Relaxed structures from a DFT study of W on In's site next to Zn on Ga's site in InGaZnO4 (P2/m)

They can include metastable forms and reference structures, such as a clean host or a free molecule. Learned potentials proposed many of the starting structures, and made any amorphous part.

A periodic cell (Ga23In23O96WZn25, charge +2), relaxed in HSE06:
168
Lattice="-9.4983 3.2922 -8.6329 -2.0037 -9.8765 8.6329 -7.7547 6.5843 8.6329" pbc="T T T"
O -11.439 4.963 -5.441
O -8.575 3.304 -5.32
In -10.461 -0.008 -4.308
In -7.625 1.638 -4.323
In -10.457 3.309 -4.28
O -12.412 3.24 -3.402
O -6.616 0.003 -3.324
O -9.556 -1.658 -3.208
O -9.517 1.64 -3.173
Zn -12.495 0.033 -1.395
Zn -6.691 -0.001 -1.357
Zn -12.468 3.256 -1.4
Ga -9.576 -1.643 -1.278
Zn -6.688 3.294 -1.337
Zn -12.449 6.578 -1.267
Ga -9.558 1.636 -1.233
Ga -3.807 1.629 -1.246
Ga -9.552 4.935 -1.212
Ga -15.313 8.246 -1.212
O -10.509 -0.015 -1.103
O -10.478 3.293 -1.068
O -10.452 -3.296 -1.021
O -4.692 -0.064 -0.971
O -7.73 -1.632 -0.948
O -13.408 1.643 -0.866
O -7.693 1.637 -0.921
O -13.462 4.91 -0.941
O -6.774 -3.282 0.942
O -9.553 1.624 0.889
O -3.808 1.635 0.941
O -9.532 4.932 0.921
O -15.286 4.957 0.924
O -15.302 8.243 0.925
O -9.534 -4.925 0.998
O -12.552 -3.252 0.984
O -9.542 -1.633 0.961
O -12.563 -0.096 0.994
O -1.033 0.019 1.008
O -6.774 3.288 1.039
O -12.542 6.59 1.031
O -6.809 -0.023 1.1
O -12.537 3.288 1.099
Ga -7.696 -4.906 1.197
Zn -4.823 -3.286 1.2
Ga -7.703 -1.668 1.164
Ga -1.907 -1.65 1.221
Ga -13.44 1.622 1.183
Ga -7.708 1.645 1.226
Ga -13.447 4.926 1.211
Zn -10.56 -6.569 1.32
Zn -10.552 -3.287 1.319
Zn -10.59 -0.003 1.315
Zn -4.83 -0.007 1.3
Zn -10.572 3.284 1.28
Zn -16.307 6.585 1.327
Ga -13.409 -1.666 1.478
O -3.764 -1.671 1.491
O -7.64 -4.74 3.202
O -7.642 -1.867 3.194
O -1.717 -1.631 3.17
O -13.409 1.589 3.17
O -7.726 1.657 3.183
O -13.455 4.949 3.164
O -7.689 4.918 3.2
O -13.459 8.248 3.165
O -10.604 -3.28 3.342
O -5.19 -3.293 3.316
O -13.438 -1.665 3.32
O -10.623 0.007 3.313
O -16.343 3.302 3.291
O -10.581 3.288 3.275
O -16.327 6.574 3.312
O -10.586 6.613 3.284
O -4.942 -0.003 3.359
O -4.849 3.287 3.35
In -3.724 -1.614 3.893
In -15.366 1.631 4.224
In -12.512 3.275 4.197
In -12.508 6.591 4.23
In -6.784 -6.606 4.277
In -9.635 -4.937 4.288
W -6.74 -3.249 4.347
In -9.675 -1.635 4.307
In -6.791 0.06 4.316
In -9.644 1.662 4.314
In -15.362 4.927 4.303
In -9.609 4.932 4.255
In -12.507 -3.307 4.411
In -15.401 -1.651 4.398
In -12.499 0.021 4.398
In -3.881 1.647 4.36
In -6.761 3.299 4.359
In -3.823 -4.99 4.562
O -3.004 -3.167 5.152
O -2.825 -6.682 5.342
O -8.634 -6.552 5.282
O -6.111 -4.699 5.349
O -8.507 -3.293 5.265
O -14.421 0.02 5.328
O -8.653 -0.043 5.273
O -14.376 3.276 5.292
O -8.675 3.294 5.342
O -11.556 4.938 5.334
O -5.825 -8.247 5.437
O -14.415 -3.307 5.377
O -6.13 -1.886 5.369
O -17.281 1.636 5.409
O -11.555 1.691 5.447
O -11.525 -4.93 5.459
O -11.536 -1.643 5.476
O -5.821 1.639 5.453
O -4.034 -4.942 7.115
Ga -11.566 4.938 7.176
Zn -2.945 -6.589 7.347
Zn -14.443 0.019 7.3
Zn -8.699 -0.001 7.31
Ga -17.311 1.65 7.332
Zn -14.459 3.291 7.263
Zn -8.708 3.281 7.339
Zn -8.708 6.578 7.337
Zn -8.694 -3.302 7.361
Ga -11.556 -1.624 7.431
Ga -5.827 1.649 7.422
Ga -11.552 1.659 7.386
O -6.709 -6.597 7.532
Ga -5.822 -4.95 7.547
Zn -5.857 -1.663 7.542
O -12.456 -3.283 7.607
O -18.223 0.025 7.598
O -12.474 0.027 7.572
O -6.78 0.065 7.613
O -6.727 3.314 7.588
O -12.437 3.351 7.643
O -3.981 -8.232 7.711
O -9.709 -4.948 7.674
O -6.791 -3.404 7.744
O -9.708 -1.654 7.696
O -15.459 -1.615 7.732
O -15.481 1.645 7.717
O -9.728 1.632 7.7
O -9.82 4.933 7.79
O -5.671 -5.014 9.546
O -11.562 -1.597 9.575
O -11.558 1.659 9.59
O -8.828 -3.299 9.702
O -5.795 -1.657 9.707
O -8.824 0 9.732
O -8.79 3.268 9.658
Ga -15.457 -1.63 9.842
O -14.534 0.035 9.765
Ga -3.961 -8.223 9.881
Ga -9.698 -4.95 9.891
Zn -12.557 -3.282 9.926
Zn -6.817 -3.315 9.936
Ga -9.715 -1.648 9.901
Zn -6.818 0.009 9.908
Ga -9.717 1.641 9.918
Zn -6.814 -6.606 10.015
Zn -12.562 0.038 10.04
O -9.724 -1.676 11.837
O -6.857 -3.353 11.932
O -9.742 1.657 11.87
O -12.608 0.109 12.079
In -8.733 -0.021 12.896
In -8.754 -3.302 12.956
In -11.624 -1.674 12.987
O -10.669 -3.339 13.98
O -7.816 -4.934 14.107

A periodic cell (Ga23In23O96WZn25, charge +1, net moment 1 μB), relaxed in HSE06:
168
Lattice="-9.4983 3.2922 -8.6329 -2.0037 -9.8765 8.6329 -7.7547 6.5843 8.6329" pbc="T T T"
O -11.465 4.934 -5.456
O -8.594 3.305 -5.319
In -10.497 0.004 -4.31
In -7.624 1.647 -4.308
In -10.499 3.286 -4.337
O -6.652 -0.016 -3.305
O -12.397 3.295 -3.327
O -9.541 -1.656 -3.197
O -9.553 1.65 -3.196
Ga -9.55 -1.652 -1.266
Zn -12.442 -0.005 -1.327
Zn -6.69 -0.003 -1.317
Ga -9.551 1.644 -1.254
Ga -3.798 1.653 -1.252
Zn -12.435 3.298 -1.35
Zn -6.697 3.298 -1.308
Zn -12.435 6.577 -1.325
Ga -9.567 4.934 -1.241
Ga -15.301 8.232 -1.233
O -4.706 0.003 -1.054
O -10.478 -3.282 -1.025
O -10.448 -0.008 -1.046
O -10.468 3.276 -1.038
O -7.713 -1.666 -0.929
O -7.716 1.642 -0.924
O -13.473 1.659 -0.926
O -13.459 4.924 -0.925
O -9.548 -4.923 0.937
O -3.796 -1.653 0.914
O -3.8 1.645 0.926
O -15.294 4.938 0.929
O -15.29 8.231 0.92
O -6.784 -3.307 1.033
O -9.539 -1.642 0.974
O -12.52 -0.005 0.969
O -6.788 -0.005 1.03
O -9.543 1.638 0.957
O -6.79 3.286 1.046
O -9.536 4.908 0.972
O -12.554 -3.274 1.122
O -1.04 0.002 1.053
O -12.55 3.272 1.11
O -12.565 6.583 1.064
Ga -7.689 -1.654 1.219
Ga -13.447 -1.628 1.209
Ga -1.949 -1.646 1.231
Ga -13.432 1.624 1.176
Ga -7.698 1.642 1.237
Ga -13.455 4.934 1.248
Zn -10.563 -6.584 1.321
Ga -7.712 -4.939 1.274
Zn -10.573 -3.284 1.313
Zn -4.811 -3.286 1.349
Zn -10.561 0.002 1.29
Zn -4.808 -0.001 1.311
Zn -10.562 3.282 1.336
Zn -16.311 6.586 1.322
O -7.721 -4.921 3.213
O -1.951 -1.653 3.181
O -7.685 -1.644 3.174
O -13.417 -1.483 3.212
O -13.302 1.425 3.228
O -7.702 1.637 3.194
O -13.455 4.918 3.203
O -7.695 4.927 3.213
O -13.461 8.227 3.214
O -4.86 -3.286 3.325
O -10.63 -3.243 3.34
O -10.734 0.044 3.323
O -4.853 -0.005 3.302
O -16.333 3.286 3.32
O -10.622 3.266 3.346
O -4.855 3.292 3.313
O -16.354 6.589 3.311
O -10.622 6.562 3.312
In -9.582 -1.64 4.239
In -6.755 -6.583 4.325
In -9.634 -4.936 4.346
In -3.882 -4.936 4.317
In -12.531 -3.324 4.266
In -6.754 -3.294 4.332
In -15.404 -1.656 4.327
In -3.872 -1.647 4.307
W -12.499 -0.011 4.34
In -6.743 0.002 4.31
In -3.886 1.639 4.304
In -9.607 1.656 4.318
In -12.491 3.311 4.327
In -6.754 3.293 4.329
In -15.376 4.941 4.306
In -9.625 4.948 4.319
In -12.5 6.588 4.331
In -15.416 1.648 4.355
O -8.654 -6.584 5.335
O -2.907 -6.59 5.297
O -14.385 -3.273 5.285
O -8.674 -3.264 5.321
O -2.903 -3.287 5.329
O -11.719 -1.418 5.282
O -14.256 -0.006 5.29
O -8.688 -0.023 5.282
O -14.375 3.238 5.289
O -8.659 3.291 5.325
O -5.792 -8.223 5.44
O -11.568 -4.922 5.425
O -5.811 -4.931 5.449
O -5.81 -1.64 5.435
O -11.643 1.482 5.396
O -5.804 1.641 5.442
O -11.551 4.927 5.446
O -17.308 1.649 5.456
Zn -2.949 -6.586 7.265
Zn -8.705 -3.282 7.325
Zn -8.715 -0.015 7.306
Zn -14.437 3.271 7.313
Zn -8.699 3.288 7.323
Zn -8.697 6.594 7.297
Ga -5.812 -4.936 7.384
Ga -5.817 -1.642 7.366
Zn -14.444 0.001 7.359
Ga -17.319 1.649 7.404
Ga -5.805 1.642 7.398
Ga -11.55 4.94 7.395
Zn -11.589 -1.641 7.531
Ga -11.579 1.631 7.455
O -12.459 3.288 7.532
O -6.715 -6.577 7.6
O -12.513 -3.366 7.616
O -6.706 -3.287 7.602
O -18.223 0.002 7.597
O -6.722 -0.006 7.59
O -9.734 1.639 7.631
O -6.712 3.29 7.581
O -3.956 -8.214 7.729
O -3.969 -4.954 7.708
O -9.726 -4.935 7.702
O -15.459 -1.647 7.661
O -12.535 0.076 7.703
O -15.478 1.642 7.672
O -9.708 4.948 7.705
O -9.649 -1.647 7.779
O -5.787 -4.934 9.6
O -5.774 -1.648 9.63
O -11.518 1.685 9.585
O -8.771 -3.318 9.725
O -11.539 -1.653 9.718
O -14.584 -0.001 9.704
O -8.783 0.032 9.709
O -8.79 3.29 9.656
Ga -9.686 -1.647 9.846
Ga -3.961 -8.23 9.853
Zn -6.816 -6.586 9.948
Ga -9.703 -4.944 9.893
Zn -12.568 -3.307 9.928
Ga -15.462 -1.652 9.908
Zn -12.568 0.011 9.929
Ga -9.691 1.655 9.916
Zn -6.807 -3.291 9.976
Zn -6.813 0.002 9.954
O -9.662 -1.645 11.828
O -9.699 1.663 11.847
O -12.627 0.028 11.937
O -6.819 -3.28 11.992
In -11.63 -1.642 12.872
In -8.758 0 12.934
In -8.768 -3.288 12.952
O -10.667 -3.273 13.947
O -7.805 -4.928 14.077

A periodic cell (Ga23In23O96WZn25, net moment 2 μB), relaxed in HSE06:
168
Lattice="-9.4983 3.2922 -8.6329 -2.0037 -9.8765 8.6329 -7.7547 6.5843 8.6329" pbc="T T T"
O -11.444 4.933 -5.455
O -8.591 3.281 -5.305
In -10.506 0.003 -4.309
In -10.499 3.288 -4.316
In -7.632 1.648 -4.218
O -6.634 -0.03 -3.296
O -12.407 3.293 -3.323
O -9.565 -1.663 -3.212
O -9.598 1.647 -3.193
Ga -9.563 -1.653 -1.271
Zn -12.439 0.002 -1.337
Zn -6.699 -0.008 -1.262
Zn -12.437 3.296 -1.337
Zn -6.701 3.299 -1.26
Ga -9.56 4.953 -1.28
Zn -12.442 6.586 -1.329
Ga -9.557 1.649 -1.206
Ga -3.799 1.64 -1.246
Ga -15.303 8.227 -1.237
O -10.477 -0.029 -1.086
O -4.686 -0.017 -1.086
O -7.712 1.646 -1.092
O -10.474 3.332 -1.086
O -10.465 -3.298 -1.032
O -7.737 -1.678 -0.956
O -13.455 1.65 -0.92
O -13.456 4.937 -0.915
O -9.62 1.65 0.817
O -9.546 -4.949 0.934
O -3.779 -1.663 0.905
O -3.794 1.637 0.919
O -15.297 4.944 0.925
O -15.294 8.222 0.917
O -12.544 -3.294 1.045
O -6.797 -3.299 1.049
O -9.546 -1.633 0.966
O -6.744 -0.078 0.993
O -1.036 -0.008 1.032
O -6.749 3.373 1.003
O -9.552 4.938 0.968
O -12.543 6.591 1.05
O -12.53 0 1.072
O -12.533 3.295 1.076
Ga -7.704 -4.942 1.248
Ga -1.947 -1.651 1.249
Ga -13.446 -1.644 1.235
Ga -7.699 -1.643 1.241
Ga -13.443 1.646 1.241
Ga -13.449 4.94 1.24
Zn -10.559 -6.595 1.347
Zn -10.558 -3.29 1.303
Zn -4.82 -3.288 1.323
Zn -10.546 0.026 1.3
Zn -4.816 -0.015 1.309
Zn -7.7 1.646 1.261
Zn -10.547 3.275 1.297
Zn -16.308 6.587 1.36
O -7.7 -4.932 3.193
O -13.441 -1.638 3.19
O -7.722 -1.622 3.218
O -1.959 -1.647 3.183
O -13.458 1.641 3.195
O -13.446 4.931 3.189
O -7.729 4.919 3.223
O -13.465 8.233 3.21
O -10.596 -3.273 3.298
O -4.864 -3.284 3.308
O -4.849 0.003 3.304
O -10.561 0.148 3.347
O -7.789 1.646 3.335
O -10.561 3.141 3.344
O -16.356 3.291 3.31
O -4.844 3.287 3.31
O -16.349 6.594 3.336
O -10.608 6.572 3.309
In -6.761 -6.582 4.334
In -9.625 -4.935 4.315
In -3.885 -4.937 4.313
In -12.501 -3.291 4.29
In -6.755 -3.289 4.319
In -15.38 -1.649 4.314
In -9.625 -1.643 4.301
In -3.879 -1.644 4.307
In -12.519 0.004 4.314
In -6.732 0.007 4.32
In -15.393 1.643 4.315
W -9.613 1.647 4.338
In -3.864 1.646 4.304
In -12.521 3.287 4.306
In -6.733 3.285 4.32
In -15.382 4.938 4.328
In -9.629 4.938 4.307
In -12.51 6.585 4.322
O -8.644 -6.552 5.34
O -2.906 -6.584 5.32
O -14.391 -3.289 5.313
O -8.654 -3.267 5.318
O -2.918 -3.291 5.309
O -14.409 0 5.32
O -8.701 0.12 5.312
O -8.702 3.17 5.311
O -14.404 3.276 5.317
O -5.798 -8.235 5.435
O -11.558 -4.916 5.412
O -5.802 -4.926 5.442
O -11.527 -1.624 5.41
O -5.812 -1.638 5.448
O -17.315 1.645 5.441
O -11.471 1.645 5.403
O -11.524 4.906 5.406
O -5.776 1.644 5.451
Zn -2.946 -6.581 7.308
Zn -8.696 -3.29 7.308
Zn -14.452 -0.006 7.315
Zn -8.697 0.01 7.336
Zn -14.453 3.285 7.308
Zn -8.692 3.279 7.338
Zn -8.69 6.583 7.319
Ga -5.802 -4.939 7.391
Ga -11.548 -1.635 7.374
Ga -5.803 -1.646 7.397
Ga -17.309 1.641 7.391
Ga -11.546 1.647 7.381
Ga -5.8 1.648 7.393
Ga -11.543 4.927 7.375
O -12.461 0.009 7.545
O -12.463 3.281 7.547
O -6.696 -6.586 7.57
O -12.462 -3.274 7.578
O -6.717 -3.291 7.594
O -18.214 -0.004 7.581
O -6.723 0.002 7.576
O -6.723 3.289 7.561
O -3.956 -8.231 7.7
O -9.741 -4.904 7.684
O -3.958 -4.931 7.706
O -15.465 -1.651 7.691
O -9.709 -1.633 7.682
O -15.468 1.638 7.704
O -9.716 1.645 7.734
O -9.701 4.924 7.673
O -11.548 -1.633 9.55
O -5.787 -4.932 9.564
O -5.793 -1.643 9.561
O -11.561 1.646 9.559
O -8.806 -3.28 9.691
O -14.548 -0.007 9.673
O -8.797 -0.002 9.683
O -8.786 3.291 9.676
Ga -3.956 -8.235 9.864
Zn -6.821 -6.583 9.942
Ga -9.707 -4.938 9.877
Zn -12.565 -3.286 9.947
Ga -15.462 -1.648 9.904
Ga -9.711 -1.643 9.889
Ga -9.714 1.648 9.88
Zn -6.82 -3.296 9.951
Zn -12.573 0.003 9.969
Zn -6.813 0.002 9.961
O -9.718 -1.65 11.832
O -9.715 1.649 11.819
O -6.866 -3.298 11.945
O -12.616 -0.002 11.95
In -8.765 -0.001 12.94
In -8.762 -3.296 12.957
In -11.64 -1.649 12.958
O -10.663 -3.308 13.958
O -7.816 -4.946 14.073

A periodic cell (Ga23In23O96WZn25, charge +2), relaxed in DD-r2SCAN (24.7% exact exchange):
168
Lattice="-9.4467 3.2725 -8.5453 -1.9887 -9.8174 8.5453 -7.7065 6.545 8.5453" pbc="T T T"
O -11.374 4.935 -5.39
O -8.53 3.281 -5.269
In -10.405 -0.009 -4.261
In -7.585 1.627 -4.277
In -10.401 3.288 -4.236
O -12.346 3.222 -3.365
O -6.58 0 -3.285
O -9.504 -1.651 -3.172
O -9.464 1.63 -3.136
Zn -12.42 0.032 -1.371
Zn -12.397 3.239 -1.379
Ga -9.522 -1.636 -1.259
Zn -6.651 -0.003 -1.332
Zn -6.65 3.273 -1.315
Ga -9.505 1.626 -1.215
Ga -3.79 1.616 -1.224
Ga -9.501 4.906 -1.195
Zn -12.378 6.54 -1.249
Ga -15.227 8.197 -1.195
O -10.446 -0.017 -1.084
O -10.419 3.273 -1.055
O -10.389 -3.278 -1.002
O -4.666 -0.067 -0.955
O -7.687 -1.626 -0.939
O -13.336 1.634 -0.863
O -7.651 1.626 -0.913
O -13.386 4.883 -0.933
O -6.735 -3.263 0.937
O -9.496 1.615 0.881
O -3.785 1.625 0.931
O -15.198 4.927 0.913
O -9.477 4.903 0.912
O -15.212 8.192 0.918
O -9.477 -4.897 0.997
O -12.481 -3.232 0.968
O -9.484 -1.623 0.957
O -12.493 -0.097 0.97
O -1.029 0.018 0.995
O -6.735 3.267 1.022
O -12.471 6.551 1.02
Ga -7.656 -1.659 1.146
O -6.771 -0.023 1.083
O -12.466 3.268 1.082
Ga -7.65 -4.878 1.179
Zn -4.797 -3.27 1.194
Ga -1.896 -1.641 1.208
Ga -13.364 1.612 1.164
Ga -7.662 1.635 1.211
Ga -13.37 4.897 1.192
Zn -10.502 -6.532 1.3
Zn -10.494 -3.268 1.297
Zn -10.533 -0.002 1.291
Zn -4.803 -0.01 1.283
Zn -10.514 3.264 1.257
Zn -16.216 6.545 1.307
Ga -13.333 -1.655 1.453
O -3.743 -1.665 1.475
O -1.707 -1.621 3.138
O -13.328 1.575 3.13
O -7.68 1.647 3.15
O -13.379 4.919 3.128
O -13.382 8.198 3.133
O -7.592 -4.712 3.17
O -7.592 -1.855 3.161
O -10.518 3.267 3.236
O -7.643 4.888 3.161
O -10.525 6.574 3.246
O -10.542 -3.261 3.305
O -5.147 -3.293 3.288
O -13.359 -1.654 3.283
O -10.565 0.008 3.274
O -4.915 0 3.319
O -16.249 3.284 3.25
O -4.821 3.27 3.308
O -16.234 6.533 3.277
In -3.708 -1.607 3.86
In -6.742 -6.571 4.24
In -9.581 -4.91 4.244
In -15.277 1.621 4.171
In -12.438 3.254 4.151
In -9.554 4.902 4.209
In -12.435 6.55 4.186
W -6.702 -3.232 4.303
In -9.621 -1.623 4.26
In -6.749 0.061 4.281
In -3.859 1.638 4.309
In -9.588 1.652 4.271
In -6.721 3.28 4.312
In -15.274 4.897 4.26
In -12.435 -3.287 4.366
In -15.311 -1.641 4.353
In -12.427 0.022 4.357
In -3.804 -4.958 4.536
O -2.98 -3.143 5.111
O -8.585 -6.512 5.232
O -8.455 -3.27 5.217
O -8.604 -0.045 5.222
O -14.292 3.252 5.238
O -2.802 -6.647 5.293
O -6.074 -4.68 5.309
O -14.331 -3.287 5.323
O -6.072 -1.869 5.31
O -14.34 0.023 5.276
O -8.625 3.275 5.291
O -11.489 4.907 5.28
O -5.792 -8.203 5.387
O -11.458 -4.9 5.406
O -11.469 -1.633 5.423
O -17.179 1.627 5.353
O -5.784 1.634 5.4
O -11.489 1.683 5.396
O -4.009 -4.915 7.034
Ga -11.5 4.907 7.11
Zn -14.357 0.02 7.234
Zn -8.648 0 7.242
Zn -14.369 3.269 7.193
Zn -2.923 -6.551 7.28
Zn -8.644 -3.28 7.293
Ga -17.209 1.639 7.259
Ga -11.487 1.65 7.32
Zn -8.656 3.263 7.271
Zn -8.654 6.535 7.269
Ga -11.492 -1.613 7.362
Ga -5.792 1.642 7.35
O -6.669 -6.559 7.459
Ga -5.791 -4.92 7.452
O -12.383 -3.263 7.531
Zn -5.822 -1.653 7.456
O -18.114 0.026 7.525
O -12.402 0.028 7.495
O -6.739 0.065 7.53
O -6.687 3.295 7.514
O -3.958 -8.184 7.631
O -9.653 -4.917 7.595
O -9.654 -1.643 7.618
O -15.391 1.636 7.64
O -9.672 1.623 7.62
O -12.366 3.331 7.569
O -6.75 -3.381 7.659
O -15.369 -1.605 7.651
O -9.764 4.902 7.712
O -5.633 -4.983 9.44
O -11.493 -1.587 9.478
O -11.489 1.647 9.489
O -8.774 -3.279 9.597
O -5.759 -1.647 9.61
O -8.772 0 9.629
O -8.738 3.248 9.559
Ga -15.363 -1.62 9.74
O -14.447 0.034 9.664
Ga -3.933 -8.174 9.772
Ga -9.637 -4.92 9.781
Zn -12.484 -3.263 9.818
Zn -6.775 -3.299 9.824
Ga -9.654 -1.639 9.791
Zn -6.778 0.007 9.796
Ga -9.658 1.632 9.814
Zn -6.772 -6.562 9.897
Zn -12.488 0.037 9.939
O -9.665 -1.668 11.711
O -9.69 1.649 11.75
O -6.815 -3.336 11.803
O -12.529 0.107 11.959
In -8.7 -3.283 12.822
In -8.68 -0.021 12.76
In -11.552 -1.664 12.855
O -10.602 -3.322 13.841
O -7.768 -4.904 13.965

A periodic cell (Ga23In23O96WZn25, charge +1, net moment 1 μB), relaxed in DD-r2SCAN (24.7% exact exchange):
168
Lattice="-9.4467 3.2725 -8.5453 -1.9887 -9.8174 8.5453 -7.7065 6.545 8.5453" pbc="T T T"
O -11.399 4.903 -5.398
O -8.546 3.283 -5.267
In -10.439 0.002 -4.266
In -7.581 1.636 -4.262
In -10.44 3.264 -4.29
O -6.614 -0.016 -3.267
O -12.327 3.273 -3.286
O -9.489 -1.647 -3.16
O -9.5 1.638 -3.158
Zn -12.369 -0.006 -1.306
Zn -6.65 -0.005 -1.294
Zn -12.362 3.275 -1.323
Zn -6.656 3.275 -1.285
Zn -12.365 6.537 -1.301
Ga -9.498 -1.644 -1.243
Ga -9.498 1.632 -1.233
Ga -3.777 1.642 -1.234
Ga -9.512 4.902 -1.218
Ga -15.218 8.183 -1.213
O -10.419 -3.263 -1.011
O -10.39 -0.009 -1.028
O -4.679 0.004 -1.039
O -10.408 3.254 -1.018
O -7.671 -1.656 -0.92
O -13.395 1.645 -0.915
O -7.673 1.631 -0.913
O -13.383 4.892 -0.915
O -9.492 -4.895 0.929
O -3.772 -1.643 0.907
O -3.775 1.634 0.921
O -15.205 4.909 0.922
O -15.201 8.182 0.912
O -6.745 -3.288 1.02
O -9.482 -1.634 0.966
O -12.448 -0.007 0.968
O -6.748 -0.007 1.019
O -1.034 0.002 1.041
O -9.486 1.625 0.952
O -6.75 3.264 1.034
O -9.479 4.878 0.962
O -12.493 6.544 1.047
O -12.481 -3.256 1.109
O -12.479 3.251 1.097
Ga -13.366 -1.621 1.195
Ga -7.642 -1.645 1.205
Ga -1.935 -1.636 1.215
Ga -13.353 1.613 1.169
Ga -7.651 1.631 1.222
Ga -13.376 4.904 1.23
Zn -10.503 -6.545 1.302
Ga -7.665 -4.91 1.253
Zn -10.513 -3.267 1.298
Zn -4.785 -3.266 1.326
Zn -10.5 -0.001 1.272
Zn -4.782 -0.002 1.293
Zn -10.502 3.262 1.315
Zn -16.218 6.547 1.302
O -7.64 -1.636 3.143
O -1.939 -1.644 3.148
O -7.674 -4.893 3.177
O -13.336 -1.482 3.182
O -13.233 1.427 3.199
O -7.656 1.626 3.161
O -13.377 4.89 3.168
O -7.648 4.897 3.177
O -13.382 8.177 3.178
O -4.831 -3.266 3.288
O -10.566 -3.228 3.306
O -10.67 0.04 3.29
O -4.824 -0.006 3.268
O -10.558 3.243 3.309
O -16.239 3.267 3.282
O -4.826 3.27 3.278
O -16.259 6.55 3.275
O -10.561 6.521 3.271
In -12.454 -3.308 4.233
In -9.527 -1.635 4.207
In -6.714 -6.544 4.28
In -9.575 -4.909 4.303
In -3.857 -4.907 4.271
In -6.713 -3.276 4.289
In -15.315 -1.649 4.286
In -3.849 -1.638 4.266
W -12.425 -0.014 4.3
In -6.703 0 4.27
In -15.324 1.64 4.306
In -9.549 1.647 4.277
In -3.862 1.627 4.265
In -12.419 3.292 4.283
In -6.713 3.272 4.287
In -15.287 4.911 4.266
In -9.568 4.918 4.273
In -12.427 6.549 4.286
O -2.889 -6.552 5.246
O -14.302 -3.253 5.239
O -11.638 -1.422 5.237
O -14.174 -0.006 5.241
O -8.636 -0.021 5.235
O -14.293 3.222 5.242
O -8.601 -6.546 5.286
O -2.885 -3.269 5.279
O -8.619 -3.249 5.274
O -11.572 1.48 5.347
O -8.607 3.273 5.276
O -5.755 -8.175 5.387
O -11.497 -4.898 5.377
O -5.774 -4.902 5.398
O -5.775 -1.632 5.387
O -17.206 1.639 5.403
O -5.77 1.63 5.393
O -11.482 4.898 5.393
Zn -2.928 -6.548 7.199
Zn -8.659 -0.014 7.242
Zn -14.35 3.253 7.246
Zn -8.644 6.556 7.228
Ga -5.775 -4.908 7.317
Zn -8.649 -3.266 7.262
Ga -5.781 -1.634 7.303
Zn -14.359 0.001 7.292
Ga -17.219 1.639 7.334
Ga -5.771 1.631 7.331
Zn -8.644 3.271 7.258
Ga -11.482 4.911 7.325
Zn -11.52 -1.631 7.44
Ga -11.51 1.622 7.382
O -6.671 -6.539 7.529
O -12.438 -3.347 7.541
O -6.663 -3.269 7.534
O -18.116 0.003 7.523
O -6.679 -0.007 7.519
O -12.384 3.27 7.46
O -6.671 3.27 7.508
O -9.667 -4.909 7.627
O -3.943 -4.925 7.632
O -15.37 -1.637 7.583
O -12.46 0.076 7.62
O -15.388 1.632 7.595
O -9.676 1.631 7.556
O -9.65 4.92 7.625
O -3.931 -8.165 7.651
O -9.593 -1.639 7.693
O -5.747 -4.907 9.508
O -5.735 -1.639 9.534
O -11.448 1.674 9.488
O -8.717 -3.298 9.621
O -11.468 -1.642 9.62
O -14.496 -0.001 9.601
O -8.73 0.031 9.602
O -8.736 3.271 9.555
Ga -9.627 -1.638 9.739
Ga -3.932 -8.182 9.752
Zn -6.774 -6.549 9.842
Ga -9.641 -4.916 9.786
Zn -12.493 -3.286 9.816
Ga -15.367 -1.642 9.801
Zn -12.494 0.009 9.819
Zn -6.773 0.001 9.845
Ga -9.631 1.645 9.805
Zn -6.766 -3.273 9.867
O -9.599 -1.636 11.703
O -9.637 1.652 11.721
O -12.55 0.028 11.811
O -6.773 -3.263 11.866
In -11.558 -1.633 12.735
In -8.712 -3.269 12.819
In -8.703 0 12.803
O -10.601 -3.252 13.805
O -7.757 -4.899 13.938
